Relaxed crystal structures

TlReO4 (Pnma), relaxed in r2SCAN:
{"group": "Pnma", "cell": {"a": 9.021, "b": 6.303, "c": 7.791}, "sites": [["Tl", "4c", 0.1749, 0.25, 0.1702], ["Re", "4c", 0.0712, 0.25, 0.6846], ["O", "4c", 0.9067, 0.25, 0.5699], ["O", "4c", 0.2196, 0.25, 0.5449], ["O", "8d", 0.0804, 0.0253, 0.8123]]}

TlReO4 (Pnma), relaxed in r2SCAN:
{"group": "Pnma", "cell": {"a": 7.943, "b": 7.095, "c": 7.754}, "sites": [["Tl", "4c", 0.1069, 0.25, 0.1491], ["Re", "4c", 0.1208, 0.25, 0.6633], ["O", "4c", 0.9527, 0.25, 0.5213], ["O", "4c", 0.3061, 0.25, 0.5474], ["O", "8d", 0.1154, 0.0511, 0.793]]}

TlReO4 (Cmc21), no spin, relaxed in r2SCAN:
{"group": "Cmc2_1", "cell": {"a": 12.289, "b": 15.509, "c": 9.377}, "sites": [["Tl", "4a", 0, 0.206, 0], ["Tl", "4a", 0, 0.2844, 0.4726], ["Tl", "8b", 0.2486, 0.4543, 0.8578], ["Re", "4a", 0, 0.0443, 0.593], ["Re", "4a", 0, 0.4731, 0.1331], ["Re", "8b", 0.2347, 0.2194, 0.7306], ["O", "4a", 0, 0.0875, 0.4229], ["O", "4a", 0, 0.1271, 0.717], ["O", "4a", 0, 0.3822, 0.0264], ["O", "4a", 0, 0.4421, 0.3107], ["O", "8b", 0.1155, 0.0186, 0.1124], ["O", "8b", 0.1162, 0.4668, 0.6005], ["O", "8b", 0.1369, 0.2934, 0.7809], ["O", "8b", 0.1378, 0.2325, 0.2387], ["O", "8b", 0.2096, 0.187, 0.5567], ["O", "8b", 0.2327, 0.1325, 0.8457]]}

TlReO4 (Cmc21), relaxed in r2SCAN:
{"group": "Cmc2_1", "cell": {"a": 12.291, "b": 15.509, "c": 9.376}, "sites": [["Tl", "4a", 0, 0.206, 0], ["Tl", "4a", 0, 0.2844, 0.4727], ["Tl", "8b", 0.2486, 0.4543, 0.8578], ["Re", "4a", 0, 0.0443, 0.593], ["Re", "4a", 0, 0.473, 0.133], ["Re", "8b", 0.2347, 0.2194, 0.7306], ["O", "4a", 0, 0.0876, 0.4229], ["O", "4a", 0, 0.1271, 0.7171], ["O", "4a", 0, 0.3823, 0.0262], ["O", "4a", 0, 0.442, 0.3105], ["O", "8b", 0.1155, 0.0186, 0.1123], ["O", "8b", 0.1162, 0.4668, 0.6005], ["O", "8b", 0.1369, 0.2934, 0.7808], ["O", "8b", 0.1378, 0.2325, 0.2386], ["O", "8b", 0.2096, 0.1869, 0.5567], ["O", "8b", 0.2326, 0.1326, 0.8459]]}

TlReO4 (P213), no spin, relaxed in r2SCAN:
{"group": "P2_13", "cell": {"a": 7.699}, "sites": [["Tl", "4a", 0.8677, 0.8677, 0.8677], ["Re", "4a", 0.1661, 0.1661, 0.1661], ["O", "4a", 0.2965, 0.2965, 0.2965], ["O", "12b", 0.1263, 0.2722, 0.9725]]}

TlReO4 (P213), relaxed in r2SCAN:
{"group": "P2_13", "cell": {"a": 7.7}, "sites": [["Tl", "4a", 0.8676, 0.8676, 0.8676], ["Re", "4a", 0.1661, 0.1661, 0.1661], ["O", "4a", 0.2964, 0.2964, 0.2964], ["O", "12b", 0.1263, 0.2722, 0.9725]]}

TlReO4 (P21), no spin, relaxed in r2SCAN:
{"group": "P2_1", "cell": {"a": 7.729, "b": 7.638, "c": 15.501, "beta": 91.13}, "sites": [["Tl", "2a", 0.0942, 0, 0.3174], ["Tl", "2a", 0.1196, 0.9784, 0.8206], ["Tl", "2a", 0.3733, 0.7564, 0.0657], ["Tl", "2a", 0.3878, 0.7646, 0.5636], ["Re", "2a", 0.0983, 0.4656, 0.4145], ["Re", "2a", 0.1049, 0.4337, 0.9128], ["Re", "2a", 0.4234, 0.2835, 0.1799], ["Re", "2a", 0.4357, 0.2671, 0.6746], ["O", "2a", 0.0222, 0.478, 0.0132], ["O", "2a", 0.0274, 0.5068, 0.5176], ["O", "2a", 0.0532, 0.8314, 0.1504], ["O", "2a", 0.0685, 0.8719, 0.6463], ["O", "2a", 0.1626, 0.6602, 0.3681], ["O", "2a", 0.1661, 0.6272, 0.8642], ["O", "2a", 0.2188, 0.3506, 0.2089], ["O", "2a", 0.2266, 0.3234, 0.7011], ["O", "2a", 0.2694, 0.3199, 0.4194], ["O", "2a", 0.2795, 0.293, 0.9229], ["O", "2a", 0.4117, 0.0668, 0.1485], ["O", "2a", 0.4283, 0.1094, 0.5944], ["O", "2a", 0.4324, 0.8032, 0.7338], ["O", "2a", 0.458, 0.9497, 0.365], ["O", "2a", 0.4591, 0.6873, 0.2343], ["O", "2a", 0.4976, 0.4079, 0.0946]]}

TlReO4 (P21), relaxed in r2SCAN:
{"group": "P2_1", "cell": {"a": 7.729, "b": 7.639, "c": 15.501, "beta": 91.13}, "sites": [["Tl", "2a", 0.0942, 0, 0.3174], ["Tl", "2a", 0.1197, 0.9784, 0.8207], ["Tl", "2a", 0.3733, 0.7564, 0.0656], ["Tl", "2a", 0.3878, 0.7647, 0.5635], ["Re", "2a", 0.0983, 0.4656, 0.4145], ["Re", "2a", 0.1048, 0.4337, 0.9128], ["Re", "2a", 0.4234, 0.2835, 0.1799], ["Re", "2a", 0.4357, 0.2671, 0.6746], ["O", "2a", 0.0221, 0.478, 0.0132], ["O", "2a", 0.0274, 0.5067, 0.5176], ["O", "2a", 0.0532, 0.8313, 0.1504], ["O", "2a", 0.0686, 0.8719, 0.6463], ["O", "2a", 0.1626, 0.6601, 0.3681], ["O", "2a", 0.166, 0.6271, 0.8641], ["O", "2a", 0.2188, 0.3507, 0.2089], ["O", "2a", 0.2266, 0.3234, 0.7011], ["O", "2a", 0.2693, 0.3199, 0.4193], ["O", "2a", 0.2794, 0.293, 0.9229], ["O", "2a", 0.4116, 0.0669, 0.1485], ["O", "2a", 0.4283, 0.1094, 0.5944], ["O", "2a", 0.4324, 0.8031, 0.7338], ["O", "2a", 0.458, 0.9497, 0.3649], ["O", "2a", 0.4592, 0.6874, 0.2343], ["O", "2a", 0.4977, 0.408, 0.0946]]}
